Relaxed surfaces of RhSc7Bi8Sr16O48 (P-1)

Miller indices refer to the conventional cell with roughly a = 11.5 Å, b = 11.6 Å, c = 8.2 Å, alpha = 90.0°, beta = 90.0°, gamma = 90.0°. A slab's termination, or an adsorbate's site, needn't be the most stable one. Unless it was free, the lattice is the bulk crystal's, which may come from another functional.

A (110) slab (16 Bi, 96 O, 2 Rh, 14 Sc and 32 Sr atoms), relaxed in r2SCAN with the first 87 atoms held:
160
Lattice="8.1841 0 0 -0.0187 16.4026 0 0 0 32.1319" pbc="T T F"
O 0.356 4.307 11.968
O 3.801 4.287 11.976
O 4.445 7.806 11.956
O 7.902 7.802 11.964
O 0.354 12.487 11.969
O 3.796 12.502 11.971
O 4.479 15.955 12
O 7.89 15.998 11.972
Sr 6.126 1.736 12.104
Sr 6.172 5.941 12.134
Sr 6.165 9.992 12.075
Sr 6.163 14.146 12.158
O 6.178 3.747 13.631
O 6.165 11.972 13.644
O 0.354 1.93 13.721
O 3.759 1.891 13.666
O 0.357 10.133 13.715
O 3.804 10.145 13.727
O 2.081 7.705 13.789
O 2.106 15.848 13.764
Sc 0.034 3.986 14.014
Bi 4.137 3.969 14.018
Bi 0.036 8.085 14.018
Sc 4.128 8.085 14.018
Sc 0.038 12.185 14.021
Bi 4.118 12.202 14.018
Bi 0.027 16.287 14.018
Rh 4.119 16.287 14.018
O 6.175 8.465 14.246
O 6.15 0.323 14.271
O 4.452 6.025 14.308
O 7.899 6.037 14.32
O 7.902 14.241 14.314
O 2.091 4.198 14.391
O 2.078 12.424 14.404
O 4.497 14.279 14.369
Sr 2.093 2.025 15.877
Sr 2.084 10.229 15.901
Sr 2.13 14.435 15.931
O 3.777 0.216 16.035
Sr 2.091 6.179 15.96
O 0.366 0.173 16.063
O 4.46 3.669 16.064
O 7.902 3.683 16.066
O 0.354 8.368 16.071
O 3.811 8.365 16.079
O 4.455 11.884 16.059
O 7.9 11.863 16.067
Sr 6.177 1.815 16.231
Sr 6.178 5.858 16.18
Sr 6.174 10.015 16.24
Sr 6.192 14.06 16.178
O 6.183 16.031 17.726
O 0.367 6.005 17.815
O 3.815 6.01 17.828
O 6.173 7.825 17.761
O 0.376 14.205 17.806
O 3.813 14.208 17.826
O 2.098 3.578 17.881
O 2.088 11.765 17.894
Bi 0.052 3.956 18.118
Sc 4.144 3.956 18.118
Sc 0.041 8.058 18.122
Bi 4.127 8.059 18.131
Bi 0.043 12.157 18.118
Sc 4.135 12.157 18.118
Sc 0.044 16.256 18.114
Bi 4.142 16.255 18.105
O 6.181 12.549 18.342
O 4.473 1.902 18.408
O 7.921 1.906 18.421
O 6.189 4.334 18.356
O 4.456 10.106 18.41
O 7.893 10.109 18.43
O 2.115 0.087 18.475
O 2.086 8.283 18.51
Sr 2.111 6.096 20.005
Sr 2.095 14.299 19.997
Sr 2.11 2.053 20.056
Sr 2.077 10.254 20.058
O 0.386 4.228 20.17
O 3.828 4.243 20.172
O 7.922 7.739 20.173
O 3.815 12.43 20.177
O 0.37 12.451 20.169
O 4.458 15.949 20.157
O 7.915 15.946 20.165
O 0.457 0.336 7.923
O 3.747 0.286 7.887
Sr 2.099 2.186 7.854
O 4.51 3.644 7.939
O 7.845 3.701 7.899
Sr 1.993 14.92 7.91
Sr 6.164 1.826 8.088
Sr 6.075 5.593 8.101
O 6.148 7.905 9.312
O 3.955 6.132 9.494
O 0.353 14.18 9.55
O 0.121 6.113 9.626
O 2.057 11.85 9.596
O 3.713 14.204 9.616
O 6.14 16.181 9.632
O 2.061 3.644 9.788
Sc 8.144 16.366 9.83
Sc 4.114 3.938 9.858
Bi 0.016 4.01 9.912
Bi 4.127 16.287 9.895
Bi 4.153 8.11 9.951
Sc 8.169 8.06 9.999
Bi 0.027 12.193 9.983
Sc 4.082 12.251 10.025
O 6.146 4.344 10.238
O 2.071 8.256 10.224
O 4.306 10.146 10.245
O 6.15 12.408 10.195
O 2.074 0.015 10.286
O 4.348 1.932 10.298
O 7.906 1.966 10.296
O 8.007 10.143 10.268
Sr 2.066 2.054 11.839
Sr 2.094 6.077 11.756
Sr 2.071 10.25 11.811
Sr 2.052 14.399 11.803
O 4.534 7.838 20.158
Sr 6.184 1.836 20.333
Sr 6.148 9.982 20.281
Sr 6.208 14.059 20.332
Sr 6.119 5.926 20.384
O 3.962 1.819 21.78
O 6.271 3.814 21.824
O 3.845 10.053 21.796
O 0.265 1.872 21.851
O 2.112 7.833 21.859
O 0.258 10.085 21.859
O 6.167 12.005 21.866
O 2.084 15.963 21.981
Sc 0.081 3.97 22.12
Sc 4.149 16.233 22.091
O 4.176 6.208 22.164
Bi 8.166 8.046 22.218
Rh 4.1 8.115 22.216
Bi 4.103 12.178 22.245
Bi 0.036 16.249 22.153
Bi 4.132 3.874 22.289
Sc 0.072 12.119 22.292
O 6.103 8.492 22.363
O 8.123 5.992 22.491
O 2.085 12.203 22.496
O 4.521 14.224 22.521
O 6.22 0.145 22.591
O 7.876 14.245 22.552
O 1.977 4.169 22.824
Sr 2.143 6.378 23.839
Sr 2.039 10.208 23.964
O 3.828 8.395 24.075
O 0.39 8.353 24.224
Sr 6.198 9.934 24.246
O 4.482 11.729 24.244
O 7.812 11.75 24.219
Sr 6.238 13.584 24.203

A (110) slab (16 Bi, 96 O, 2 Rh, 14 Sc and 32 Sr atoms), relaxed in r2SCAN with the first 70 atoms held:
160
Lattice="8.1841 0 0 -0.0187 16.4026 0 0 0 30.3286" pbc="T T F"
O 2.067 11.837 11.949
O 2.075 3.622 11.963
Bi 0.029 4.014 12.187
Sc 4.121 4.014 12.187
Sc 0.031 8.112 12.183
Bi 4.129 8.112 12.174
Bi 0.02 12.215 12.187
Sc 4.112 12.215 12.187
Sc 0.009 16.318 12.191
Bi 4.095 16.318 12.2
O 6.168 4.406 12.411
O 6.157 12.593 12.424
O 4.443 1.963 12.479
O 7.88 1.966 12.499
O 2.083 8.346 12.544
O 4.441 10.161 12.477
O 7.889 10.165 12.49
O 2.073 0.14 12.579
Sr 2.064 2.11 14.127
Sr 2.082 6.156 14.065
Sr 2.078 10.312 14.125
Sr 2.079 14.356 14.074
O 0.356 4.307 14.238
O 3.801 4.287 14.246
O 4.445 7.806 14.226
O 7.902 7.802 14.234
O 0.354 12.487 14.239
O 3.796 12.502 14.241
O 7.89 15.998 14.242
Sr 6.165 9.992 14.345
O 4.479 15.955 14.27
Sr 6.126 1.736 14.374
Sr 6.172 5.941 14.404
Sr 6.163 14.146 14.428
O 3.759 1.891 15.936
O 6.178 3.747 15.901
O 6.165 11.972 15.914
O 0.354 1.93 15.991
O 0.357 10.133 15.985
O 3.804 10.145 15.997
O 2.106 15.848 16.034
O 2.081 7.705 16.059
Sc 0.034 3.986 16.284
Bi 4.137 3.969 16.288
Bi 0.036 8.085 16.287
Sc 4.128 8.085 16.287
Sc 0.038 12.185 16.291
Bi 4.118 12.202 16.287
Bi 0.027 16.287 16.287
Rh 4.119 16.287 16.287
O 6.15 0.323 16.541
O 6.175 8.465 16.516
O 4.452 6.025 16.578
O 7.899 6.037 16.59
O 7.902 14.241 16.584
O 4.497 14.279 16.639
O 2.091 4.198 16.661
O 2.078 12.424 16.674
Sr 2.093 2.025 18.147
Sr 2.091 6.179 18.23
Sr 2.084 10.229 18.171
Sr 2.13 14.435 18.201
O 0.366 0.173 18.333
O 3.777 0.216 18.305
O 4.46 3.669 18.334
O 7.902 3.683 18.336
O 0.354 8.368 18.341
O 3.811 8.365 18.349
O 4.455 11.884 18.329
O 7.9 11.863 18.337
O 6.139 4.009 7.763
O 2.267 7.669 7.801
O 6.123 11.99 7.77
O 0.166 1.959 7.905
O 2.05 16.093 7.938
O 3.949 1.985 7.97
Bi -0.007 8.108 7.956
O 3.667 10.056 8.001
O 0.188 10.251 8.063
Bi 4.128 12.201 8.141
Sc 8.121 12.186 8.13
Bi 0.009 16.343 8.149
Bi 4.146 4.035 8.155
Sc 8.131 4.01 8.153
Rh 4.032 8.161 8.236
Sc 4.068 16.369 8.175
O 6.151 0.012 8.427
O 2.079 4.146 8.371
O 2.06 12.375 8.379
O 4.238 14.271 8.411
O 8.048 14.286 8.363
O 8.107 5.978 8.493
O 4.229 6.131 8.639
O 5.938 8.178 8.565
Sr 2.056 2.052 9.907
Sr 1.935 10.273 9.93
Sr 2.015 6.196 9.96
Sr 2.049 14.39 9.967
O 3.804 0.198 10.146
O 7.919 3.686 10.131
Sr 6.224 5.973 10.138
O 0.283 8.331 10.068
O 3.625 8.469 10.1
O 7.875 12.029 10.129
Sr 6.146 14.181 10.138
O 0.318 0.193 10.175
Sr 6.155 1.853 10.209
O 4.446 3.747 10.164
Sr 6.211 10.082 10.171
O 4.448 11.954 10.153
O 6.15 7.921 11.758
O 6.13 16.083 11.831
O 0.346 6.06 11.914
O 3.765 6.083 11.925
O 0.351 14.259 11.912
O 3.765 14.277 11.917
Sr 6.171 5.869 18.405
Sr 6.19 14.069 18.414
Sr 6.176 1.82 18.486
Sr 6.179 10.012 18.483
O 2.089 3.552 20.13
O 3.754 6.025 20.146
O 6.167 7.772 20.08
O 2.09 11.747 20.146
O 0.427 14.21 20.136
O 3.762 14.228 20.129
O 6.169 15.978 20.059
O 0.422 6.009 20.161
Bi 0.04 3.954 20.387
Bi 4.112 8.072 20.411
Bi 0.042 12.159 20.385
Bi 4.119 16.269 20.395
Sc 4.152 3.982 20.453
Sc 0.067 8.061 20.469
Sc 4.156 12.182 20.451
Sc 0.062 16.256 20.462
O 7.865 1.905 20.633
O 6.188 4.394 20.575
O 7.851 10.113 20.637
O 6.19 12.602 20.577
O 4.501 1.907 20.677
O 4.493 10.117 20.685
O 2.115 0.155 20.806
O 2.094 8.36 20.844
Sr 2.184 2.234 22.215
Sr 2.119 6.015 22.185
Sr 2.185 10.446 22.231
Sr 2.122 14.219 22.171
Sr 6.214 6.07 22.328
Sr 6.204 14.257 22.342
Sr 6.26 1.545 22.38
O 0.338 4.113 22.448
O 3.766 4.147 22.418
O 7.836 7.861 22.449
Sr 6.25 9.747 22.386
O 0.338 12.33 22.448
O 3.778 12.371 22.419
O 7.836 16.056 22.437
O 4.452 7.835 22.474
O 4.45 16.03 22.458

A (001) slab (16 Bi, 96 O, 2 Rh, 14 Sc and 32 Sr atoms), relaxed in r2SCAN with the first 57 atoms held:
160
Lattice="11.5573 0 0 0 11.6393 0 0 0 30.1471" pbc="T T F"
Bi 0.009 0.022 12.167
Bi 5.788 0.022 12.167
Sc 2.895 2.931 12.174
Sc 8.679 2.935 12.173
Bi 0.009 5.842 12.167
Bi 5.788 5.842 12.167
Sc 2.897 8.749 12.161
Sc 8.681 8.753 12.16
O 1.665 1.26 12.482
O 7.436 1.276 12.495
O 1.231 4.17 12.504
O 7.017 4.176 12.491
O 1.672 7.08 12.489
O 7.445 7.089 12.479
O 1.241 10.002 12.479
O 7.017 9.994 12.485
O 5.356 0.129 14.214
O 11.08 0.161 14.246
Sr 5.825 2.744 14.218
O 3.318 3.025 14.225
O 9.122 3.041 14.213
Sr 2.854 5.651 14.217
Sr 8.638 5.653 14.212
O 5.36 5.956 14.212
O 11.134 5.968 14.212
Sr 0.048 8.565 14.194
Sr 5.825 8.569 14.214
O 3.317 8.869 14.216
O 9.118 8.873 14.205
Sr 2.84 11.459 14.212
Sr 8.638 11.478 14.223
Sr 0.065 2.691 14.263
O 1.679 1.219 15.894
O 7.452 1.276 15.938
O 1.252 4.192 15.94
O 7.038 4.186 15.938
O 1.667 7.109 15.934
O 7.452 7.106 15.937
O 1.178 10 15.884
O 7.034 10.01 15.933
Bi 8.693 8.77 16.247
Rh 0.014 0.034 16.259
Sc 5.793 0.034 16.259
Bi 2.892 2.936 16.271
Bi 8.693 2.932 16.254
Sc 0.014 5.853 16.259
Sc 5.793 5.853 16.259
Bi 2.892 8.775 16.264
O 4.552 1.697 16.585
O 10.407 1.707 16.634
O 4.133 4.6 16.581
O 9.918 4.597 16.584
O 4.547 7.52 16.58
O 10.334 7.515 16.578
O 4.133 10.43 16.58
O 9.906 10.488 16.624
O 0.505 11.546 18.272
O 0.853 10.078 7.648
O 7.498 1.257 7.815
O 1.144 4.038 7.801
O 7.06 4.218 7.925
O 7.449 7.123 7.872
Bi 2.919 8.77 7.949
O 7.091 10.051 7.889
O 1.597 7.045 8.012
Sc 5.855 0.028 8.127
O 1.667 1.085 8.07
Bi 8.639 2.923 8.096
Bi 2.864 2.977 8.116
Sc 0.102 5.852 8.138
Sc 5.865 5.89 8.142
Bi 8.665 8.768 8.143
Rh 0.108 0.008 8.2
O 4.451 1.634 8.326
O 10.044 4.417 8.389
O 4.211 4.538 8.394
O 4.498 7.4 8.382
O 10.236 7.382 8.388
O 4.339 10.402 8.418
O 10.337 1.405 8.601
O 10.022 10.344 8.601
Sr 5.752 3.097 10.044
Sr 8.72 5.975 10.023
Sr 2.972 6.075 10.035
Sr 0.042 8.839 10.001
Sr 5.713 8.909 10.016
O 6.183 0.045 10.108
Sr 3.052 0.157 10.069
Sr 8.689 0.171 10.099
O 8.304 2.814 10.133
O 2.507 2.869 10.138
Sr 11.546 3.092 10.09
O 0.416 5.693 10.117
O 6.2 5.752 10.117
O 2.557 8.787 10.058
O 0.567 11.426 10.079
O 8.259 8.663 10.153
O 10.368 1.682 11.845
O 9.906 4.607 11.85
O 4.558 7.508 11.843
O 10.371 7.52 11.831
O 4.562 1.69 11.859
O 4.138 4.603 11.859
O 4.158 10.408 11.876
O 9.914 10.447 11.881
Sr 11.527 9.014 18.241
Sr 2.953 0.234 18.278
Sr 8.735 0.258 18.286
O 2.484 2.825 18.306
O 8.281 2.832 18.297
Sr 5.766 3.148 18.28
Sr 11.548 3.155 18.299
O 0.439 5.743 18.319
O 6.209 5.753 18.324
Sr 2.95 6.063 18.285
Sr 8.725 6.061 18.281
O 2.479 8.661 18.299
O 8.286 8.673 18.289
Sr 5.772 8.961 18.276
O 6.214 11.572 18.322
O 4.644 1.764 20.097
O 10.418 1.77 20.088
O 4.101 4.67 20.073
O 9.879 4.678 20.07
O 4.641 7.588 20.089
O 10.431 7.594 20.08
O 4.109 10.484 20.07
O 9.879 10.5 20.054
Bi 0.033 0.04 20.349
Bi 5.823 0.03 20.371
Sc 2.903 2.924 20.426
Sc 8.678 2.931 20.434
Bi 0.042 5.86 20.365
Bi 5.818 5.856 20.374
Sc 2.895 8.746 20.415
Sc 8.688 8.743 20.424
O 1.747 1.204 20.63
O 7.535 7.026 20.643
O 1.198 9.969 20.632
O 7.527 1.213 20.668
O 1.202 4.139 20.667
O 6.975 4.136 20.665
O 1.758 7.024 20.653
O 6.986 9.955 20.665
Sr 5.662 2.741 22.233
Sr 11.448 2.749 22.235
Sr 2.982 5.561 22.23
Sr 8.777 5.577 22.23
Sr 5.641 8.586 22.226
Sr 11.464 8.576 22.222
Sr 2.98 11.393 22.219
Sr 8.777 11.382 22.229
O 5.454 0.142 22.429
O 11.248 0.155 22.412
O 3.288 3.113 22.394
O 9.083 3.135 22.394
O 5.454 5.987 22.428
O 11.245 5.983 22.424
O 9.095 8.948 22.384
O 3.267 8.954 22.388

A (1-10) slab (16 Bi, 96 O, 2 Rh, 14 Sc and 32 Sr atoms), relaxed in r2SCAN with the first 74 atoms held:
160
Lattice="8.1841 0 0 -0.0452 16.4025 0 0 0 30.4042" pbc="T T F"
O 4.382 6.24 11.939
O 7.809 14.438 11.933
O 6.12 0.459 12.025
O 7.825 6.237 11.954
O 6.101 8.673 12
O 4.364 14.446 11.953
Sc 8.177 0.084 12.24
Sc 4.067 4.188 12.241
Bi 8.159 4.188 12.241
Bi 4.06 8.288 12.225
Sc 8.141 8.291 12.242
Sc 4.044 12.389 12.241
Bi 8.136 12.389 12.241
Bi 4.073 0.087 12.257
O 0.308 2.138 12.528
O 3.751 2.135 12.543
O 2.013 7.916 12.457
O 0.279 10.34 12.549
O 3.724 10.332 12.529
O 1.988 16.105 12.482
O 6.112 3.953 12.621
O 6.091 12.167 12.634
Sr 6.101 6.139 14.13
Sr 6.102 14.343 14.13
Sr 6.118 1.961 14.188
Sr 6.095 10.185 14.184
O 0.29 4.505 14.288
O 3.738 4.492 14.293
O 4.375 8.013 14.284
O 7.822 8 14.296
O 0.286 12.715 14.286
O 3.722 12.695 14.289
O 4.406 16.152 14.337
O 7.811 16.208 14.298
Sr 2.034 2.316 14.395
Sr 2.014 6.362 14.449
Sr 2.005 10.525 14.397
Sr 2.04 14.592 14.503
O 2.06 0.366 15.901
O 4.434 2.131 15.996
O 7.845 2.159 16.038
O 2.004 8.543 15.96
O 4.368 10.377 16.047
O 7.825 10.369 16.044
O 6.096 4.572 16.107
O 6.093 12.809 16.112
Rh 4.073 0.116 16.342
Bi 8.165 0.116 16.342
Bi 4.05 4.204 16.344
Sc 8.148 4.213 16.344
Sc 4.051 8.317 16.342
Bi 8.143 8.317 16.342
Bi 4.052 12.431 16.339
Sc 8.138 12.421 16.34
O 2.009 3.826 16.571
O 0.277 6.265 16.639
O 3.734 6.258 16.636
O 2.006 12.062 16.576
O 0.257 14.475 16.645
O 6.098 8.091 16.723
O 3.668 14.503 16.688
O 6.041 16.268 16.782
Sr 6.062 2.043 18.18
Sr 6.088 10.273 18.234
O 3.695 0.482 18.346
Sr 6.097 6.109 18.286
Sr 6.068 14.319 18.288
O 0.29 0.426 18.385
O 4.379 3.939 18.394
O 7.816 3.919 18.397
O 0.28 8.634 18.387
O 3.727 8.622 18.399
O 4.364 12.142 18.39
O 7.812 12.129 18.395
O 2.334 8.006 7.643
O 2.027 0.129 7.875
O 7.978 2.123 7.949
O 6.088 4.47 7.932
O 4.438 10.109 7.863
O 4.225 2.144 8.019
Bi 8.139 8.254 8.031
O 6.091 12.55 7.984
Bi 0.009 0.109 8.191
Sc 4.006 0.114 8.214
Bi 4.082 4.189 8.224
Sc 8.126 4.153 8.222
O 8.057 10.389 8.153
Bi 4.024 12.373 8.163
Sc 8.096 12.358 8.215
Rh 4.012 8.319 8.276
O 0.023 14.458 8.43
O 6.07 16.372 8.44
O 2.03 4.106 8.453
O 0.049 6.125 8.544
O 1.951 12.315 8.507
O 3.942 14.443 8.5
O 5.965 8.094 8.624
O 3.983 6.288 8.743
Sr 6.123 10.275 9.935
Sr 6.1 2.029 9.985
Sr 6.072 14.328 10.007
Sr 6.15 6.084 10.056
O 0.3 8.474 10.125
O 3.612 8.706 10.109
O 0.293 0.362 10.213
O 3.769 0.351 10.196
Sr 2.029 2.243 10.241
O 7.858 3.83 10.192
O 4.386 3.876 10.233
Sr 1.93 6.351 10.176
O 4.316 12.047 10.194
O 7.803 12.146 10.208
Sr 1.974 14.543 10.161
Sr 1.867 10.504 10.263
O 2.01 4.419 11.855
O 1.988 12.6 11.851
Sr 1.999 2.296 18.536
Sr 2.003 6.441 18.457
Sr 2.003 10.492 18.531
Sr 1.975 14.662 18.461
O 1.99 4.528 20.123
O 1.976 12.739 20.13
O 6.109 0.55 20.18
O 4.426 6.291 20.219
O 7.76 6.272 20.195
O 6.089 8.748 20.2
O 4.399 14.495 20.201
O 7.736 14.476 20.202
Bi 4.067 0.143 20.428
Sc 8.171 0.118 20.508
Sc 4.074 4.24 20.522
Bi 8.117 4.223 20.457
Bi 4.04 8.346 20.451
Sc 8.16 8.317 20.506
Sc 4.055 12.44 20.522
Bi 8.106 12.43 20.458
O 2.007 7.898 20.633
O 1.984 16.115 20.617
O 0.318 2.182 20.742
O 3.673 2.183 20.662
O 0.304 10.388 20.742
O 3.653 10.395 20.679
O 6.099 3.948 20.903
O 6.084 12.141 20.887
Sr 6.133 6.284 22.236
Sr 6.101 14.478 22.239
Sr 6.203 1.861 22.28
Sr 6.198 10.059 22.287
Sr 2.075 2.536 22.432
Sr 2.027 6.22 22.383
Sr 2.059 10.752 22.439
Sr 2.015 14.432 22.373
O 3.652 4.422 22.497
O 0.276 4.457 22.522
O 7.78 8.141 22.477
O 4.343 8.192 22.51
O 3.647 12.649 22.498
O 0.258 12.664 22.523
O 7.745 16.345 22.473
O 4.315 16.386 22.49

A (111) slab (16 Bi, 96 O, 2 Rh, 14 Sc and 32 Sr atoms), relaxed in r2SCAN with the first 64 atoms held:
160
Lattice="14.1539 0 0 4.706 13.4083 0 0 0 26.9953" pbc="T T F"
O 3.538 5.108 11.77
O 12.96 11.811 11.774
Sr 8.275 3.252 12.115
Sr 5.833 6.617 12.098
Sr 3.536 9.945 12.131
Sr 15.262 13.319 12.088
Sc 7.058 0.069 12.206
Bi 14.135 0.069 12.206
O 13.317 1.998 12.191
Bi 4.712 3.429 12.207
Sc 11.775 3.421 12.2
O 10.238 4.854 12.218
Bi 9.411 6.773 12.206
Sc 16.488 6.773 12.206
O 8.584 8.692 12.195
Sc 7.046 10.125 12.213
Bi 14.11 10.117 12.206
O 5.505 11.548 12.222
Sr 3.559 0.227 12.325
Sr 15.285 3.601 12.282
Sr 12.989 6.929 12.315
Sr 10.547 10.294 12.298
O 5.861 1.735 12.639
O 15.284 8.438 12.643
O 8.593 0.816 13.432
O 3.182 2.64 13.396
O 12.973 4.634 13.423
O 3.872 7.505 13.432
O 12.583 9.318 13.385
O 8.233 11.354 13.428
O 7.811 6.185 13.501
O 17.309 12.866 13.494
O 15.662 5.732 13.824
O 10.938 12.418 13.816
O 1.15 0.547 13.881
O 10.929 2.568 13.923
O 5.481 4.416 13.939
O 10.577 7.242 13.877
O 6.228 9.258 13.93
O 14.94 11.077 13.877
O 8.218 3.482 14.592
O 17.683 10.146 14.674
Sr 12.977 1.588 15.032
Sr 10.538 4.952 14.971
Sr 8.24 8.216 15.046
Sr 5.83 11.662 14.988
O 3.891 0.348 15.089
Sc 2.341 1.765 15.105
Bi 9.399 1.773 15.11
O 14.947 3.186 15.118
Rh 7.049 5.114 15.107
Bi 14.126 5.114 15.107
O 13.304 7.042 15.096
Bi 4.699 8.455 15.103
Sc 11.757 8.464 15.109
O 10.206 9.881 15.125
Bi 9.402 11.818 15.107
Sc 16.479 11.818 15.107
Sr 5.857 2.012 15.168
Sr 3.559 5.277 15.243
Sr 15.274 8.64 15.182
Sr 12.974 11.974 15.226
O 10.568 0.082 15.54
O 5.879 6.746 15.622
O 12.552 9.261 8.103
O 10.94 2.69 8.207
O 15.574 5.974 8.164
O 6.184 9.366 8.188
O 10.982 12.638 8.226
O 15.155 10.642 8.281
O 0.745 0.733 8.378
O 5.535 3.881 8.382
O 10.211 7.531 8.377
O 12.777 6.646 8.831
Sr 14.876 8.375 8.757
O 3.578 0.086 8.952
Sr 5.736 1.635 9.12
Sr 13.039 11.52 9.099
Sr 3.524 4.987 9.229
Sr 5.787 11.919 9.245
Sc 2.139 1.555 9.341
Bi 9.527 1.832 9.34
Sr 12.986 1.785 9.346
O 8.486 3.662 9.297
Sc 6.827 4.894 9.311
Sr 10.561 5.194 9.29
O 5.574 6.595 9.332
Rh 11.575 8.327 9.27
Bi 4.778 8.535 9.349
Bi 9.503 11.866 9.347
O 14.975 13.301 9.335
Bi 14.189 5.183 9.377
Sr 8.186 8.549 9.442
O 3.823 10.393 9.438
Sc 16.326 11.619 9.358
O 15.309 3.416 9.576
O 10.374 9.892 9.754
O 12.633 4.187 10.333
O 3.112 7.745 10.335
O 7.877 10.958 10.334
O 7.86 1.131 10.431
O 3.852 2.501 10.53
O 8.314 6.288 10.474
O 17.684 13 10.522
O 13.278 9.056 10.579
O 11.044 7.369 10.968
O 1.563 0.754 11.07
O 10.508 2.24 11.093
O 6.275 4.299 11.148
O 14.932 5.936 11.112
O 5.811 8.908 11.09
O 15.659 10.988 11.141
O 10.216 12.643 11.093
O 8.617 5.889 16.15
O 7.834 0.915 16.169
O 12.55 4.4 16.24
O 3.125 7.653 16.164
O 12.992 9.66 16.224
O 18.046 12.65 16.213
O 7.81 11.205 16.285
O 3.488 2.909 16.457
O 10.259 2.691 16.799
O 6.299 4.027 16.756
O 15.231 5.656 16.785
O 5.543 9.367 16.799
O 10.579 12.238 16.782
O 15.642 10.829 16.887
O 10.851 7.606 16.983
O 1.518 1 17.182
O 12.959 1.791 17.723
Sr 15.235 3.459 17.812
O 8.202 8.459 17.752
O 3.732 5.4 17.856
Sr 8.403 13.253 17.889
Sc 7.222 0.277 17.989
O 5.563 1.397 18.006
Sc 11.966 3.636 17.979
Bi 9.252 6.649 17.951
Sc 2.542 7.018 17.985
O 15.028 8.267 17.963
Sr 10.531 10.035 17.951
Bi 13.979 10.061 17.971
Sc 7.228 10.318 17.987
O 13.261 12 18.005
Bi 18.732 13.4 17.986
Sr 10.518 0.24 18.083
Bi 4.739 3.467 18.073
Sr 13.02 6.703 18.054
Sr 5.773 6.98 18.103
Sr 8.354 3.503 18.153
Sr 3.617 10.248 18.173
O 10.538 5.092 18.404
O 5.785 11.759 18.373
O 8.516 1.297 18.945
O 13.395 4.459 18.915
O 8.643 11.118 18.943
O 3.788 8.052 18.979
O 7.785 5.841 19.068
O 12.577 9.192 19.114
O 17.268 12.622 19.118
